Relaxed structures: Amm2 KNbO3(010) on P42/mnm SnO2(100)

2 cells of KNbO3(010) on 3 of SnO2(100), with [001] along [01-1]; the film is strained by +2.8% and −1.7% in the plane and −0.1% along its normal. The learned potential PET-MAD placed the film on the substrate, for up to three pairs of terminations. DFT then relaxed up to 6 Å on each side of the interface, with the rest of the substrate held and the rest of the film rigid, and the same atoms of each slab alone.

The interface (14 K, 14 Nb, 90 O and 24 Sn atoms), relaxed in r2SCAN+rVV10:
142
Lattice="3.2048 4.7519 0 -6.4097 4.7519 0 0 0 53.76" pbc="T T F"
O -0.001 1.725 7.431
O -3.206 6.477 7.431
O -0.001 6.477 7.431
Sn -1.603 2.321 8.465
Sn -4.808 7.073 8.465
Sn -1.603 7.073 8.465
O -3.205 3.425 9.324
O 0 3.425 9.324
O -3.205 8.177 9.324
O -4.809 5.725 9.982
O -1.604 5.725 9.982
O 1.601 5.725 9.982
Sn -0.001 0.005 10.867
Sn -3.206 4.757 10.867
Sn -0.001 4.757 10.867
O -4.809 3.822 11.775
O -1.604 3.822 11.775
O 1.601 3.822 11.775
O 0 1.451 12.326
O -3.205 6.203 12.326
O 0 6.203 12.326
Sn -1.602 2.376 13.239
Sn 1.602 2.376 13.239
Sn -1.602 7.128 13.239
O -3.205 3.299 14.163
O 0 3.3 14.163
O -3.205 8.052 14.163
O -4.807 5.676 14.691
O -1.602 5.676 14.691
O 1.602 5.676 14.691
Sn 0 0 15.615
Sn -3.205 4.752 15.615
Sn 0 4.752 15.615
O -4.807 3.828 16.539
O -1.602 3.828 16.539
O 1.602 3.828 16.539
O 0 1.452 17.067
O -3.205 6.204 17.067
O 0 6.204 17.067
Sn -1.602 2.376 17.991
Sn 1.602 2.376 17.991
Sn -1.602 7.128 17.991
O -3.205 3.299 18.915
O 0 3.3 18.915
O -3.205 8.052 18.915
O -4.807 5.676 19.443
O -1.602 5.676 19.443
O 1.602 5.676 19.443
Sn 0 0 20.367
Sn -3.205 4.752 20.367
Sn 0 4.752 20.367
O -4.809 3.844 21.296
O -1.604 3.817 21.268
O 1.606 3.819 21.278
O 0.018 1.438 21.81
O -3.184 6.206 21.837
O -0.038 6.202 21.823
Sn -1.611 2.356 22.692
Sn -4.781 7.099 22.738
Sn -1.624 7.189 22.781
O -3.188 3.341 23.614
O 0.027 3.262 23.587
O -3.261 8.112 23.712
O 1.586 5.67 24.123
O -4.767 5.697 24.291
O -1.609 5.819 24.271
Sn -0.011 4.704 24.966
Sn -0.021 0.094 25.211
Sn -3.18 4.669 25.158
O -1.503 3.831 25.879
O -1.765 8.389 26.07
O 1.429 4.477 26.388
O -0.082 1.661 26.555
O -3.395 5.275 27.071
O -2.825 2.331 27.848
Nb -1.187 1.369 28.033
K -4.422 7.32 28
Nb -4.355 3.887 28.055
K -1.136 4.871 28.162
O -6.005 4.648 28.34
O -0.414 2.47 29.325
O 1.197 4.809 29.42
O -1.928 7.086 29.41
O -3.543 4.732 29.56
Nb -2.74 6.182 30.831
O -4.38 7.184 30.822
K -2.742 2.512 30.866
Nb 0.469 3.801 30.874
O -1.151 4.779 30.914
K -5.929 4.892 30.909
O -1.97 7.197 32.247
O -0.358 2.415 32.262
O -3.566 4.823 32.32
O 1.252 4.8 32.255
Nb -0.999 1.343 33.693
O -2.789 2.459 33.695
Nb -4.204 3.719 33.693
O -5.993 4.835 33.695
K -1.085 4.879 33.694
K -4.29 7.255 33.694
O -0.379 2.442 35.101
O -3.584 4.818 35.101
O 1.225 4.818 35.128
O -1.98 7.194 35.128
K -2.688 2.503 36.534
Nb 0.604 3.719 36.532
O -1.186 4.835 36.535
K -5.893 4.879 36.534
Nb -2.601 6.095 36.532
O -4.391 7.211 36.535
O 1.223 4.818 37.941
O -1.982 7.194 37.941
O -0.377 2.442 37.967
O -3.582 4.818 37.967
Nb -0.999 1.343 39.372
O -2.789 2.459 39.374
Nb -4.204 3.719 39.372
O -5.993 4.835 39.374
K -1.085 4.879 39.373
K -4.29 7.255 39.373
O -0.379 2.442 40.781
O -3.584 4.818 40.781
O 1.225 4.818 40.807
O -1.98 7.194 40.807
K -2.719 2.487 42.163
Nb 0.599 3.718 42.213
O -1.185 4.828 42.19
K -5.924 4.863 42.163
Nb -2.606 6.094 42.213
O -4.39 7.204 42.19
O -0.413 2.381 43.516
O -3.618 4.757 43.516
O 1.134 4.661 43.739
O -2.071 7.037 43.739
Nb -1.074 1.438 44.937
Nb -4.279 3.814 44.937
O -2.877 2.288 45.029
O -6.081 4.664 45.029
K -1.113 4.806 45.371
K -4.318 7.182 45.371
O -0.387 2.312 46.308
O -3.592 4.688 46.308

The strained slab of Amm2 KNbO3(010) alone (14 K, 14 Nb and 42 O atoms), relaxed in r2SCAN+rVV10:
70
Lattice="3.2048 4.7519 0 -6.4097 4.7519 0 0 0 33.6" pbc="T T F"
O -0.389 2.259 7.028
O -3.595 4.638 7.029
K -1.139 4.761 7.949
K -4.345 7.137 7.962
O -2.876 2.235 8.303
O -6.082 4.611 8.305
Nb -1.088 1.403 8.404
Nb -4.293 3.779 8.404
O 1.133 4.599 9.569
O -2.07 6.974 9.569
O -0.41 2.331 9.828
O -3.615 4.707 9.828
Nb 0.454 3.785 11.113
O -1.176 4.767 11.142
Nb -2.751 6.161 11.113
O -4.38 7.143 11.141
K -2.751 2.477 11.168
K -5.955 4.853 11.168
O 1.256 4.824 12.477
O -1.949 7.2 12.477
O -0.356 2.426 12.576
O -3.561 4.802 12.576
Nb -1.002 1.327 13.96
O -2.792 2.444 13.962
Nb -4.207 3.703 13.96
O -5.997 4.82 13.962
K -1.089 4.864 13.961
K -4.293 7.24 13.961
O -0.382 2.427 15.368
O -3.587 4.803 15.368
O 1.222 4.803 15.395
O -1.983 7.179 15.395
K -2.691 2.488 16.8
Nb 0.6 3.704 16.799
O -1.19 4.82 16.802
K -5.896 4.864 16.8
Nb -2.605 6.079 16.799
O -4.394 7.196 16.802
O -0.381 2.427 18.234
O -3.586 4.803 18.234
O 1.22 4.803 18.208
O -1.985 7.179 18.208
Nb -1.002 1.327 19.639
O -2.792 2.444 19.641
Nb -4.207 3.703 19.639
O -5.997 4.82 19.641
K -1.089 4.864 19.64
K -4.293 7.24 19.64
O -0.382 2.427 21.048
O -3.587 4.803 21.048
O 1.222 4.803 21.074
O -1.983 7.179 21.074
K -2.722 2.471 22.43
K -5.927 4.847 22.43
Nb 0.595 3.703 22.48
O -1.189 4.812 22.457
Nb -2.61 6.079 22.48
O -4.394 7.188 22.457
O -0.416 2.366 23.783
O -3.621 4.742 23.783
O 1.131 4.646 24.006
O -2.074 7.022 24.006
Nb -1.077 1.422 25.204
Nb -4.282 3.798 25.204
O -2.88 2.272 25.296
O -6.085 4.648 25.296
K -1.116 4.791 25.637
K -4.321 7.167 25.637
O -0.39 2.296 26.575
O -3.595 4.672 26.575
